Relaxed surfaces of CsYMgTe3 (Cmcm)

Miller indices refer to the conventional cell with roughly a = 4.5 Å, b = 16.7 Å, c = 11.9 Å. A slab's termination, or an adsorbate's site, needn't be the most stable one. Unless it was free, the lattice is the bulk crystal's, which may come from another functional.

A (010) slab (8 Cs, 8 Mg, 24 Te and 8 Y atoms), relaxed in r2SCAN+rVV10:
48
Lattice="9.0089 0 0 0 11.8235 0 0 0 33.2838" pbc="T T F"
Cs 0.049 8.868 8.52
Cs 6.717 2.956 8.711
Te 2.26 6.477 10.417
Te 6.755 6.47 10.385
Te 2.26 11.258 10.417
Te 6.755 11.265 10.385
Te 0.038 2.956 11.473
Te 4.457 2.956 11.492
Mg 6.701 8.868 11.742
Mg 2.308 8.868 11.762
Y 0.015 0.008 12.474
Y 4.489 0.01 12.482
Y 0.015 5.904 12.474
Y 4.489 5.901 12.482
Mg 6.76 2.956 13.121
Mg 2.241 2.956 13.181
Te 8.995 8.868 13.397
Te 4.518 8.868 13.477
Te 6.757 0.588 14.527
Te 6.757 5.324 14.527
Te 2.251 0.583 14.561
Te 2.251 5.329 14.561
Cs 2.226 8.868 16.525
Cs 6.784 8.868 16.527
Cs 4.531 2.956 16.759
Cs 8.981 2.956 16.756
Te 4.506 6.495 18.723
Te 4.506 11.241 18.723
Te -0.001 6.5 18.756
Te -0.001 11.235 18.756
Te 2.239 2.956 19.807
Te 6.771 2.956 19.887
Mg 4.516 8.868 20.103
Mg 9.005 8.868 20.162
Y 2.268 5.922 20.802
Y 6.742 5.92 20.81
Y 2.268 11.813 20.802
Y 6.742 11.816 20.81
Mg 0.056 2.956 21.541
Mg 4.449 2.956 21.521
Te 2.3 8.868 21.791
Te 6.718 8.868 21.811
Te 0.002 0.558 22.898
Te 4.496 0.565 22.867
Te 4.496 5.346 22.867
Te 0.002 5.353 22.898
Cs 0.039 8.868 24.572
Cs 6.707 2.956 24.763

A (010) slab (4 Cs, 4 Mg, 12 Te and 4 Y atoms), relaxed in r2SCAN+rVV10:
24
Lattice="4.5045 0 0 0 11.8235 0 0 0 33.2838" pbc="T T F"
Cs 0 8.868 8.568
Te 2.252 6.538 10.419
Te 2.252 11.197 10.419
Te 0 2.956 11.37
Mg 2.252 8.868 11.911
Y 0 0.047 12.474
Y 0 5.865 12.474
Mg 2.252 2.956 13.026
Te 0 8.868 13.524
Te 2.252 0.609 14.509
Te 2.252 5.303 14.509
Cs 2.252 8.868 16.591
Cs 0 2.956 16.693
Te 0 6.521 18.774
Te 0 11.214 18.774
Te 2.252 2.956 19.76
Mg 0 8.868 20.258
Y 2.252 5.959 20.81
Y 2.252 11.777 20.81
Mg 0 2.956 21.373
Te 2.252 8.868 21.914
Te 0 0.626 22.865
Te 0 5.285 22.865
Cs 2.252 2.956 24.716

A (001) slab (4 Cs, 4 Mg, 12 Te and 4 Y atoms), relaxed in r2SCAN+rVV10:
24
Lattice="4.5045 0 0 0 16.7207 0 0 0 28.2035" pbc="T T F"
Te 2.252 9.308 8.003
Mg 0 7.859 8.365
Cs 0 12.433 8.683
Te 2.252 14.902 10.284
Te 0 6.281 10.517
Y 2.252 8.324 11.096
Y 0 16.645 11.268
Te 2.252 2.034 11.73
Te 0 10.385 11.765
Mg 2.252 0.621 14.081
Cs 0 4.238 14.09
Te 2.252 7.296 14.061
Mg 0 8.981 14.123
Cs 2.252 12.598 14.113
Te 0 15.656 14.143
Te 2.252 2.025 16.438
Te 0 10.395 16.473
Y 2.252 8.285 16.935
Y 0 16.685 17.107
Te 2.252 14.641 17.687
Te 0 6.541 17.92
Cs 2.252 4.072 19.521
Mg 2.252 16.219 19.839
Te 0 0.948 20.201

A (010) slab (12 Cs, 12 Mg, 36 Te and 12 Y atoms), relaxed in r2SCAN+rVV10 with the first 28 atoms held:
72
Lattice="9.0089 0 0 0 11.8235 0 0 0 41.6442" pbc="T T F"
Cs 2.252 8.868 16.55
Cs 6.757 8.868 16.55
Cs 0 2.956 16.733
Cs 4.504 2.956 16.733
Te 0 6.503 18.759
Te 4.504 6.503 18.759
Te 0 11.232 18.759
Te 4.504 11.232 18.759
Te 2.252 2.956 19.812
Te 6.757 2.956 19.812
Mg 0 8.868 20.161
Mg 4.504 8.868 20.161
Y 2.252 0 20.822
Y 6.757 0 20.822
Y 2.252 5.912 20.822
Y 6.757 5.912 20.822
Mg 0 2.956 21.483
Mg 4.504 2.956 21.483
Te 2.252 8.868 21.832
Te 6.757 8.868 21.832
Te 0 0.591 22.885
Te 4.504 0.591 22.885
Te 0 5.321 22.885
Te 4.504 5.321 22.885
Cs 0 8.868 24.911
Cs 4.504 8.868 24.911
Cs 2.252 2.956 25.094
Cs 6.757 2.956 25.094
Cs 0.053 8.868 8.506
Cs 6.725 2.956 8.709
Te 2.259 6.481 10.417
Te 6.756 6.475 10.384
Te 2.259 11.254 10.417
Te 6.756 11.261 10.384
Te 0.037 2.956 11.472
Te 4.459 2.956 11.489
Mg 2.304 8.868 11.771
Mg 6.705 8.868 11.752
Y 0.013 0.005 12.473
Y 4.491 0.009 12.479
Y 0.013 5.907 12.473
Y 4.491 5.902 12.479
Mg 6.76 2.956 13.122
Mg 2.242 2.956 13.172
Te 8.994 8.868 13.413
Te 4.518 8.868 13.479
Te 6.756 0.588 14.527
Te 6.756 5.324 14.527
Te 2.252 0.581 14.554
Te 2.252 5.331 14.554
Te 2.252 6.5 27.117
Te 6.757 6.493 27.09
Te 2.252 11.235 27.117
Te 6.757 11.242 27.09
Te 0.014 2.956 28.232
Te 4.491 2.956 28.165
Mg 2.249 8.868 28.522
Mg 6.767 8.868 28.472
Y 4.518 5.921 29.165
Y 8.996 5.917 29.171
Y 4.518 11.814 29.165
Y 8.996 11.819 29.171
Mg 2.304 2.956 29.893
Mg 6.705 2.956 29.873
Te 4.55 8.868 30.156
Te 8.972 8.868 30.172
Te 6.75 0.57 31.227
Te 6.75 5.342 31.227
Te 2.253 0.563 31.26
Te 2.253 5.349 31.26
Cs 2.284 8.868 32.935
Cs 8.956 2.956 33.138
